Relaxed structures from a DFT study of interstitial W inside the layer in free-standing monolayer WS2 (2H) under 2% biaxial compression

They can include metastable forms and reference structures, such as a clean host or a free molecule. Learned potentials proposed many of the starting structures, and made any amorphous part.

A slab (S72W37, charge +2, net moment 2 μB), relaxed in rev-vdW-DF2:
109
Lattice="18.6587 0 0 -9.3293 16.1589 0 0 0 19" pbc="T T F"
S -0.001 2.143 7.606
S -7.473 15.087 7.606
S 7.475 15.088 7.608
S 3.113 1.797 7.926
S 6.226 1.802 7.896
S 9.329 1.799 7.899
S 12.432 1.801 7.896
S 15.545 1.797 7.925
S -1.579 4.524 7.908
S 1.579 4.523 7.908
S 4.674 4.491 7.896
S 7.778 4.49 7.898
S 10.881 4.49 7.898
S 13.985 4.491 7.895
S -3.113 7.192 7.897
S 0 7.193 7.894
S 3.114 7.192 7.898
S 6.223 7.18 7.898
S 9.329 7.178 7.899
S 12.436 7.18 7.898
S -4.658 9.867 7.898
S -1.552 9.877 7.897
S 1.554 9.877 7.898
S 4.659 9.868 7.899
S 7.777 9.866 7.897
S 10.882 9.866 7.896
S -6.201 12.531 7.91
S 6.202 12.531 7.911
S -3.101 12.563 7.896
S 0.001 12.566 7.898
S 3.102 12.564 7.897
S 9.33 12.564 7.927
S -4.623 15.265 7.91
S -1.544 15.26 7.899
S 1.546 15.26 7.899
S 4.625 15.265 7.911
W 0.002 0.001 8.326
W 6.241 0.008 9.5
W 9.33 0.004 9.5
W 12.419 0.009 9.5
W -1.528 2.711 9.498
W 1.527 2.71 9.498
W 4.676 2.7 9.499
W 7.778 2.697 9.5
W 10.881 2.697 9.5
W 13.982 2.7 9.499
W 0 5.403 9.498
W 3.127 5.401 9.499
W 6.224 5.387 9.499
W 9.329 5.386 9.5
W 12.434 5.387 9.499
W 15.531 5.401 9.498
W -1.555 8.085 9.499
W 1.555 8.085 9.499
W 4.669 8.077 9.5
W 7.776 8.075 9.5
W 10.883 8.075 9.5
W 13.99 8.077 9.499
W -3.105 10.77 9.5
W 0 10.773 9.5
W 3.106 10.77 9.5
W 6.217 10.751 9.501
W 9.33 10.759 9.5
W 12.443 10.75 9.5
W -7.745 13.481 9.5
W -4.65 13.457 9.5
W -1.55 13.464 9.5
W 1.551 13.464 9.501
W 4.651 13.457 9.501
W 7.747 13.482 9.501
W -6.219 16.126 9.5
W 6.22 16.127 9.501
W 0.002 0.002 10.674
S 3.113 1.798 11.073
S 6.226 1.802 11.104
S 9.329 1.8 11.101
S 12.433 1.802 11.104
S 15.546 1.799 11.073
S -1.579 4.524 11.088
S 1.578 4.523 11.089
S 4.673 4.491 11.103
S 7.778 4.491 11.101
S 10.881 4.491 11.101
S 13.986 4.491 11.102
S -3.113 7.191 11.1
S 0 7.192 11.103
S 3.113 7.191 11.101
S 6.223 7.18 11.101
S 9.33 7.178 11.101
S 12.436 7.18 11.101
S -4.658 9.867 11.101
S -1.553 9.876 11.101
S 1.553 9.876 11.102
S 4.659 9.867 11.102
S 7.777 9.866 11.104
S 10.883 9.866 11.104
S -6.201 12.53 11.09
S 6.203 12.531 11.091
S -3.101 12.563 11.104
S 0 12.566 11.102
S 3.101 12.563 11.105
S 9.33 12.564 11.074
S -4.623 15.265 11.09
S -1.545 15.26 11.102
S 1.546 15.26 11.102
S 4.625 15.265 11.091
S -0.001 2.145 11.391
S -7.474 15.086 11.394
S 7.477 15.088 11.394

A slab (S72W37, charge +1, net moment 1 μB), relaxed in rev-vdW-DF2:
109
Lattice="18.6587 0 0 -9.3293 16.1589 0 0 0 19" pbc="T T F"
S -0.008 2.164 7.608
S -7.462 15.071 7.612
S 7.493 15.099 7.638
S 3.09 1.785 7.941
S 6.216 1.799 7.899
S 9.326 1.797 7.901
S 12.431 1.801 7.898
S 15.546 1.808 7.922
S -1.583 4.536 7.913
S 1.574 4.537 7.905
S 4.666 4.485 7.899
S 7.772 4.487 7.902
S 10.878 4.489 7.901
S 13.984 4.492 7.9
S -3.114 7.197 7.898
S -0.001 7.2 7.896
S 3.113 7.194 7.901
S 6.22 7.178 7.901
S 9.327 7.176 7.901
S 12.435 7.179 7.901
S -4.654 9.864 7.898
S -1.551 9.878 7.9
S 1.556 9.88 7.9
S 4.66 9.87 7.9
S 7.775 9.865 7.898
S 10.883 9.865 7.9
S -6.195 12.522 7.915
S 6.209 12.536 7.916
S -3.095 12.559 7.897
S 0.004 12.567 7.9
S 3.103 12.565 7.896
S 9.337 12.557 7.92
S -4.615 15.255 7.905
S -1.544 15.258 7.902
S 1.548 15.26 7.9
S 4.632 15.267 7.915
W 0.03 0.02 8.34
W 6.237 0.005 9.501
W 9.331 0.002 9.501
W 12.419 0.009 9.501
W -1.539 2.723 9.5
W 1.499 2.741 9.5
W 4.666 2.694 9.501
W 7.771 2.693 9.501
W 10.879 2.696 9.501
W 13.982 2.698 9.5
W 0.002 5.415 9.5
W 3.122 5.401 9.501
W 6.218 5.384 9.501
W 9.326 5.384 9.501
W 12.432 5.387 9.501
W 15.53 5.412 9.501
W -1.556 8.088 9.501
W 1.555 8.09 9.501
W 4.667 8.08 9.501
W 7.775 8.073 9.501
W 10.881 8.073 9.501
W 13.991 8.078 9.501
W 12.451 10.744 9.501
W -3.104 10.768 9.501
W 0.002 10.775 9.501
W 3.108 10.774 9.501
W 6.216 10.751 9.501
W 9.327 10.759 9.501
W -7.747 13.465 9.501
W -4.64 13.454 9.501
W -1.547 13.461 9.502
W 1.555 13.464 9.501
W 4.648 13.457 9.501
W 7.767 13.48 9.5
W -6.209 16.088 9.501
W 6.228 16.142 9.5
W 0.03 0.02 10.66
S 3.089 1.785 11.06
S 6.216 1.799 11.104
S 9.326 1.798 11.101
S 12.432 1.801 11.104
S 15.546 1.808 11.078
S -1.583 4.536 11.088
S 1.574 4.536 11.097
S 4.666 4.485 11.103
S 7.772 4.488 11.1
S 10.879 4.489 11.101
S 13.985 4.492 11.101
S -3.114 7.197 11.104
S -0.001 7.2 11.105
S 3.113 7.194 11.101
S 6.22 7.178 11.101
S 9.327 7.176 11.101
S 12.435 7.179 11.101
S -4.655 9.864 11.105
S -1.551 9.878 11.102
S 1.556 9.88 11.103
S 4.66 9.87 11.102
S 7.775 9.865 11.104
S 10.883 9.865 11.102
S -6.195 12.522 11.088
S 6.209 12.536 11.085
S -3.095 12.559 11.106
S 0.004 12.567 11.103
S 3.104 12.565 11.106
S 9.337 12.557 11.081
S -4.616 15.255 11.097
S -1.544 15.258 11.101
S 1.548 15.26 11.102
S 4.632 15.268 11.086
S -0.009 2.164 11.392
S -7.462 15.071 11.39
S 7.494 15.099 11.362

A slab (S72W37), relaxed in rev-vdW-DF2:
109
Lattice="18.6587 0 0 -9.3293 16.1589 0 0 0 19" pbc="T T F"
S -0.002 2.155 7.632
S -7.463 15.08 7.631
S 7.464 15.083 7.634
S 3.104 1.792 7.928
S 6.221 1.799 7.899
S 9.329 1.798 7.902
S 12.437 1.799 7.901
S 15.552 1.793 7.929
S -1.578 4.534 7.911
S 1.577 4.533 7.911
S 4.668 4.489 7.9
S 7.776 4.49 7.901
S 10.882 4.489 7.901
S 13.989 4.489 7.9
S -3.112 7.195 7.897
S 0.001 7.199 7.894
S 3.112 7.195 7.899
S 6.221 7.181 7.902
S 9.329 7.18 7.901
S 12.437 7.18 7.901
S -4.654 9.866 7.896
S -1.551 9.877 7.897
S 1.553 9.877 7.899
S 4.655 9.867 7.9
S 7.776 9.871 7.901
S 10.882 9.871 7.899
S -6.192 12.526 7.91
S 6.192 12.526 7.914
S -3.094 12.559 7.893
S 0.001 12.564 7.898
S 3.095 12.559 7.897
S 9.328 12.573 7.929
S -4.614 15.258 7.91
S -1.542 15.257 7.898
S 1.543 15.257 7.899
S 4.615 15.258 7.914
W 0.002 0 8.357
W 6.246 0.002 9.499
W 9.329 0 9.5
W 12.413 0.002 9.502
W -1.526 2.726 9.5
W 1.522 2.725 9.5
W 4.668 2.695 9.5
W 7.775 2.695 9.5
W 10.882 2.696 9.5
W 13.989 2.696 9.501
W 0 5.419 9.5
W 3.124 5.408 9.5
W 6.222 5.386 9.5
W 9.329 5.386 9.5
W 12.436 5.386 9.5
W 15.534 5.409 9.499
W -4.665 8.079 9.498
W -1.554 8.088 9.499
W 1.554 8.088 9.5
W 4.665 8.079 9.501
W 7.776 8.077 9.501
W 10.883 8.077 9.499
W -6.207 10.748 9.498
W 6.208 10.749 9.502
W -3.102 10.769 9.498
W 0 10.773 9.5
W 3.102 10.769 9.502
W 9.33 10.768 9.5
W -4.636 13.449 9.498
W 4.637 13.45 9.503
W -7.731 13.476 9.499
W -1.548 13.46 9.499
W 1.548 13.461 9.501
W 7.732 13.477 9.502
W -6.207 16.115 9.499
W 6.207 16.117 9.502
W 0.003 0 10.645
S 3.104 1.792 11.071
S 6.221 1.798 11.1
S 9.329 1.798 11.099
S 12.436 1.8 11.101
S 15.553 1.794 11.073
S -1.578 4.535 11.088
S 1.577 4.533 11.089
S 4.668 4.488 11.1
S 7.776 4.489 11.099
S 10.882 4.49 11.099
S 13.99 4.49 11.1
S -3.112 7.195 11.101
S -0.001 7.199 11.105
S 3.112 7.194 11.102
S 6.222 7.18 11.1
S 9.33 7.18 11.099
S 12.437 7.181 11.098
S -4.654 9.866 11.1
S -1.552 9.877 11.1
S 1.551 9.877 11.102
S 4.655 9.866 11.104
S 7.777 9.871 11.101
S 10.883 9.871 11.1
S -6.191 12.525 11.087
S 6.193 12.526 11.091
S -3.094 12.559 11.104
S -0.001 12.564 11.102
S 3.094 12.559 11.107
S 9.33 12.573 11.072
S -4.614 15.257 11.087
S -1.543 15.256 11.101
S 1.542 15.257 11.103
S 4.615 15.259 11.09
S -0.001 2.155 11.369
S -7.461 15.08 11.368
S 7.464 15.083 11.369

A slab (S72W37, charge -1, net moment 1 μB), relaxed in r2SCAN+rVV10:
109
Lattice="18.6395 0 0 -9.3197 16.1423 0 0 0 19" pbc="T T F"
S -7.412 15.034 7.609
S -0.007 2.186 7.652
S 7.44 15.061 7.673
S 3.097 1.782 7.995
S 6.215 1.795 7.977
S 9.315 1.794 7.978
S 12.415 1.796 7.964
S 15.527 1.798 7.96
S -1.579 4.549 7.964
S 1.582 4.535 7.98
S 4.66 4.484 7.98
S 7.764 4.485 7.979
S 10.866 4.486 7.973
S 13.971 4.493 7.961
S -3.107 7.195 7.969
S 0.004 7.198 7.971
S 3.109 7.189 7.98
S 6.212 7.172 7.982
S 9.316 7.172 7.976
S 12.424 7.176 7.974
S -4.644 9.856 7.971
S -1.545 9.869 7.977
S 1.551 9.867 7.98
S 4.648 9.855 7.979
S 7.765 9.86 7.974
S 10.874 9.858 7.967
S -6.173 12.503 7.975
S -3.084 12.544 7.969
S 0.002 12.549 7.979
S 3.09 12.543 7.973
S 6.181 12.505 7.972
S 9.325 12.56 7.979
S -4.6 15.242 7.983
S -1.539 15.238 7.976
S 1.536 15.238 7.973
S 4.595 15.238 7.965
W -9.29 16.138 8.168
W -1.536 2.727 9.515
W 13.976 2.695 9.539
W -3.121 5.405 9.549
W 7.721 13.448 9.539
W -7.716 13.475 9.532
W 6.185 16.113 9.52
W 6.243 0.001 9.564
W 9.32 -0.001 9.564
W 12.401 -0.001 9.553
W 1.52 2.733 9.554
W 4.661 2.688 9.561
W 7.765 2.691 9.564
W 10.87 2.693 9.557
W 0.002 5.411 9.553
W 3.117 5.404 9.567
W 6.212 5.38 9.567
W 9.318 5.381 9.562
W 12.423 5.381 9.555
W -4.659 8.072 9.56
W -1.552 8.081 9.562
W 1.553 8.082 9.568
W 4.66 8.072 9.569
W 7.766 8.07 9.563
W 10.871 8.07 9.558
W -6.199 10.734 9.555
W 6.2 10.743 9.562
W -3.096 10.758 9.563
W 0.002 10.762 9.568
W 3.099 10.758 9.568
W 9.325 10.759 9.55
W -4.627 13.434 9.555
W -1.544 13.445 9.566
W 1.547 13.447 9.565
W 4.639 13.439 9.552
W -6.211 16.078 9.553
W -9.249 16.137 10.471
S 3.092 1.78 11.114
S 6.213 1.795 11.149
S 9.322 1.797 11.147
S 12.432 1.799 11.136
S 15.542 1.791 11.088
S -1.575 4.511 11.116
S 1.568 4.52 11.137
S 7.768 4.484 11.149
S 10.874 4.484 11.143
S 13.978 4.48 11.134
S -3.109 7.182 11.146
S 9.321 7.174 11.146
S 12.424 7.172 11.142
S -4.651 9.858 11.148
S 7.774 9.868 11.144
S 10.871 9.864 11.142
S -6.193 12.52 11.121
S 6.198 12.528 11.132
S 9.326 12.569 11.101
S -4.618 15.241 11.131
S 1.548 15.245 11.149
S 4.631 15.251 11.121
S 4.66 4.479 11.151
S -0.002 7.185 11.152
S 3.108 7.186 11.157
S 6.217 7.173 11.153
S -1.55 9.865 11.153
S 1.552 9.867 11.158
S 4.655 9.86 11.155
S -3.094 12.546 11.154
S 0.003 12.553 11.155
S 3.101 12.553 11.151
S -1.54 15.24 11.154
S -0.02 2.096 11.333
S 7.528 15.118 11.302
S -7.474 15.065 11.391

A slab (S72W37, charge -1, net moment 1 μB), relaxed in rev-vdW-DF2:
109
Lattice="18.6587 0 0 -9.3293 16.1589 0 0 0 19" pbc="T T F"
S 0 2.201 7.622
S -7.419 15.056 7.572
S 7.424 15.06 7.623
S 15.546 1.798 7.948
S 3.108 1.78 7.985
S 6.225 1.798 7.969
S 9.327 1.798 7.973
S 12.429 1.798 7.956
S 1.587 4.539 7.97
S 4.668 4.492 7.971
S 7.775 4.491 7.975
S 10.879 4.492 7.97
S 13.987 4.497 7.956
S -1.58 4.551 7.957
S -3.111 7.202 7.967
S 0.004 7.205 7.966
S 3.114 7.197 7.975
S 6.221 7.181 7.978
S 9.328 7.181 7.975
S 12.436 7.184 7.973
S -4.651 9.87 7.97
S -1.549 9.879 7.974
S 1.552 9.877 7.975
S 4.654 9.864 7.975
S 7.774 9.87 7.971
S 10.885 9.869 7.969
S -6.188 12.521 7.977
S 6.192 12.515 7.969
S -3.092 12.558 7.964
S 0 12.561 7.974
S 3.092 12.554 7.966
S 9.342 12.578 7.984
S -4.608 15.259 7.977
S -1.543 15.253 7.97
S 1.536 15.253 7.967
S 4.598 15.253 7.957
W -9.318 16.153 8.117
W -1.528 2.719 9.516
W 1.521 2.721 9.546
W 13.994 2.694 9.544
W -7.725 13.523 9.549
W 7.734 13.481 9.546
W 6.21 16.124 9.517
W 6.249 0.005 9.57
W 9.328 -0.001 9.572
W 12.414 0.001 9.558
W 4.672 2.694 9.566
W 7.775 2.695 9.573
W 10.885 2.696 9.566
W -3.123 5.407 9.558
W 0.003 5.412 9.557
W 3.122 5.407 9.573
W 6.22 5.387 9.576
W 9.329 5.387 9.573
W 12.437 5.385 9.566
W -4.664 8.082 9.572
W -1.553 8.087 9.572
W 1.555 8.089 9.577
W 4.666 8.079 9.579
W 7.774 8.079 9.576
W 10.883 8.078 9.572
W 12.449 10.745 9.569
W -3.101 10.772 9.575
W 0.001 10.772 9.578
W 3.102 10.768 9.577
W 6.208 10.752 9.573
W 9.333 10.766 9.566
W -4.636 13.45 9.565
W -1.55 13.458 9.575
W 1.549 13.461 9.572
W 4.645 13.451 9.557
W -6.244 16.088 9.55
W -9.277 16.13 10.427
S 3.095 1.778 11.125
S 15.565 1.787 11.103
S -1.572 4.505 11.133
S 1.57 4.51 11.148
S -6.206 12.541 11.146
S 6.209 12.544 11.148
S 9.337 12.59 11.125
S -4.634 15.264 11.146
S 4.642 15.269 11.133
S 6.22 1.798 11.17
S 9.333 1.799 11.169
S 12.45 1.799 11.156
S 4.664 4.484 11.173
S 7.777 4.488 11.173
S 10.887 4.487 11.168
S 13.997 4.479 11.157
S -3.11 7.186 11.169
S -0.001 7.186 11.172
S 3.111 7.19 11.179
S 6.223 7.18 11.178
S 9.331 7.18 11.173
S 12.438 7.177 11.169
S -4.656 9.87 11.176
S -1.552 9.874 11.177
S 1.553 9.876 11.18
S 4.659 9.87 11.179
S 7.779 9.879 11.172
S 10.882 9.874 11.17
S -3.101 12.563 11.179
S 0.002 12.566 11.177
S 3.106 12.567 11.172
S -1.546 15.256 11.176
S 1.551 15.26 11.169
S -0.012 2.075 11.343
S 7.527 15.132 11.342
S -7.494 15.099 11.428

A slab (S72W37, charge -2), relaxed in r2SCAN+rVV10:
109
Lattice="18.6395 0 0 -9.3197 16.1423 0 0 0 19" pbc="T T F"
S -7.468 15.074 7.454
S 0.023 2.233 7.601
S 7.397 15.005 7.601
W 18.614 0.014 7.981
S 6.225 1.801 8.028
S 9.316 1.794 8.022
S 12.413 1.792 7.989
S 15.53 1.795 7.953
S 1.6 4.539 8.01
S 4.667 4.487 8.022
S 7.767 4.488 8.03
S 10.867 4.487 8.017
S 13.975 4.496 7.989
S -1.574 4.556 7.984
S -3.109 7.204 8.013
S 0.006 7.204 8.013
S 3.115 7.19 8.033
S 6.215 7.173 8.039
S 9.317 7.171 8.03
S 12.424 7.177 8.022
S 4.65 9.85 8.033
S -4.651 9.87 8.02
S -1.554 9.877 8.032
S 1.548 9.868 8.031
S 7.768 9.857 8.022
S 10.872 9.851 8.028
S -0.011 12.55 8.032
S 3.084 12.535 8.013
S 6.188 12.487 8.009
S -3.11 12.557 8.029
S -1.553 15.235 8.02
S 1.527 15.233 8.013
S 4.587 15.228 7.984
S 3.123 1.744 8.051
S -6.211 12.531 8.053
S 9.371 12.566 8.05
S -4.638 15.256 8.053
W -1.518 2.705 9.505
W 6.218 16.104 9.505
W 6.253 0.021 9.614
W 1.522 2.708 9.555
W 4.686 2.702 9.613
W 7.773 2.694 9.614
W 10.88 2.69 9.595
W 13.988 2.685 9.552
W -3.114 5.399 9.579
W 0.008 5.402 9.578
W 3.121 5.397 9.612
W 6.211 5.381 9.621
W 9.322 5.38 9.612
W 12.43 5.375 9.595
W -4.659 8.079 9.609
W -1.552 8.079 9.608
W 1.554 8.081 9.616
W 4.662 8.07 9.625
W 7.765 8.073 9.621
W 10.873 8.063 9.614
W 6.207 10.741 9.612
W 9.323 10.733 9.613
W 12.428 10.717 9.614
W -3.106 10.768 9.62
W -0.001 10.762 9.62
W 3.099 10.757 9.616
W -4.648 13.445 9.621
W -1.558 13.448 9.62
W 1.547 13.447 9.608
W 4.646 13.434 9.578
W 7.736 13.47 9.554
W -7.715 13.623 9.608
W -6.336 16.012 9.608
W -0.006 16.138 9.609
W 3.087 16.14 9.579
W -9.216 16.083 10.287
S 3.089 1.76 11.14
S 15.567 1.774 11.084
S -1.563 4.475 11.127
S 9.34 12.587 11.14
S 4.663 15.258 11.127
S 6.224 1.803 11.2
S 9.335 1.796 11.191
S 12.454 1.793 11.161
S 1.563 4.483 11.157
S 4.657 4.482 11.209
S 7.774 4.484 11.202
S 10.885 4.477 11.185
S 13.994 4.46 11.161
S -3.106 7.17 11.185
S -0.003 7.168 11.19
S 3.104 7.178 11.207
S 6.217 7.172 11.209
S 9.323 7.167 11.202
S 12.431 7.16 11.191
S -4.654 9.86 11.21
S -1.554 9.863 11.203
S 1.55 9.866 11.207
S 4.656 9.865 11.206
S 7.767 9.869 11.209
S 10.87 9.851 11.199
S -6.236 12.533 11.17
S 6.219 12.547 11.156
S -3.111 12.558 11.214
S 0.001 12.556 11.203
S 3.111 12.561 11.19
S -1.547 15.243 11.21
S 1.557 15.247 11.185
S -4.652 15.276 11.17
S -0.01 2.009 11.298
S 7.576 15.147 11.298
S -7.534 15.111 11.546

A slab (S72W37, charge -2), relaxed in rev-vdW-DF2:
109
Lattice="18.6587 0 0 -9.3293 16.1589 0 0 0 19" pbc="T T F"
S -7.46 15.08 7.455
S 0.025 2.248 7.578
S 7.395 15.013 7.578
W 18.63 0.016 7.945
S 15.548 1.796 7.937
S 3.124 1.751 8.033
S 6.23 1.803 8.015
S 9.326 1.796 8.01
S 12.427 1.794 7.977
S 1.603 4.545 7.997
S 4.672 4.493 8.01
S 7.776 4.492 8.018
S 10.878 4.492 8.005
S 13.989 4.5 7.977
S -1.577 4.56 7.97
S -3.112 7.211 8.001
S 0.007 7.211 8
S 3.118 7.198 8.021
S 6.221 7.181 8.027
S 9.327 7.179 8.018
S 12.436 7.184 8.009
S -4.655 9.879 8.007
S -1.555 9.887 8.019
S 1.549 9.878 8.018
S 4.654 9.86 8.021
S 7.774 9.866 8.01
S 10.884 9.862 8.015
S -6.216 12.541 8.036
S 3.087 12.547 8
S 6.194 12.498 7.996
S -3.112 12.569 8.013
S -0.01 12.562 8.019
S 9.375 12.579 8.032
S 1.529 15.249 8.001
S 4.592 15.244 7.97
S -4.639 15.272 8.036
S -1.554 15.25 8.007
W -1.516 2.703 9.503
W 6.23 16.12 9.503
W 6.258 0.018 9.614
W 1.52 2.709 9.554
W 4.687 2.704 9.612
W 7.781 2.696 9.615
W 10.892 2.693 9.597
W 14.004 2.687 9.552
W -3.118 5.404 9.58
W 0.008 5.406 9.578
W 3.125 5.403 9.614
W 6.217 5.386 9.623
W 9.332 5.385 9.615
W 12.443 5.38 9.597
W -4.664 8.087 9.61
W -1.553 8.088 9.609
W 1.555 8.09 9.618
W 4.667 8.078 9.627
W 7.773 8.081 9.623
W 10.885 8.072 9.615
W 9.331 10.748 9.612
W 12.443 10.731 9.613
W -3.109 10.779 9.62
W -0.001 10.773 9.621
W 3.101 10.767 9.618
W 6.213 10.751 9.614
W 4.652 13.449 9.578
W -4.653 13.459 9.617
W -1.56 13.461 9.62
W 1.549 13.46 9.609
W 7.744 13.488 9.553
W -7.728 13.627 9.602
W -6.337 16.038 9.602
W -0.006 16.155 9.61
W 3.091 16.157 9.581
W -9.228 16.101 10.268
S 15.586 1.774 11.098
S -1.564 4.475 11.14
S 4.672 15.276 11.14
S 3.089 1.764 11.154
S 6.228 1.803 11.213
S 9.344 1.798 11.206
S 12.469 1.795 11.176
S 1.564 4.486 11.17
S 4.661 4.485 11.224
S 7.782 4.488 11.217
S 10.896 4.482 11.201
S 14.009 4.463 11.175
S -3.109 7.177 11.199
S -0.003 7.174 11.204
S 3.107 7.186 11.222
S 6.224 7.179 11.226
S 9.334 7.175 11.217
S 12.444 7.167 11.206
S -4.658 9.871 11.224
S -1.556 9.873 11.217
S 1.551 9.877 11.223
S 4.66 9.876 11.222
S 7.775 9.88 11.224
S 10.881 9.864 11.212
S -6.242 12.549 11.18
S -3.115 12.571 11.227
S 0.001 12.569 11.217
S 3.115 12.575 11.204
S 6.227 12.562 11.17
S 9.346 12.602 11.153
S -4.66 15.29 11.18
S -1.549 15.257 11.224
S 1.56 15.263 11.199
S -0.01 2.009 11.313
S 7.585 15.163 11.313
S -7.542 15.127 11.545
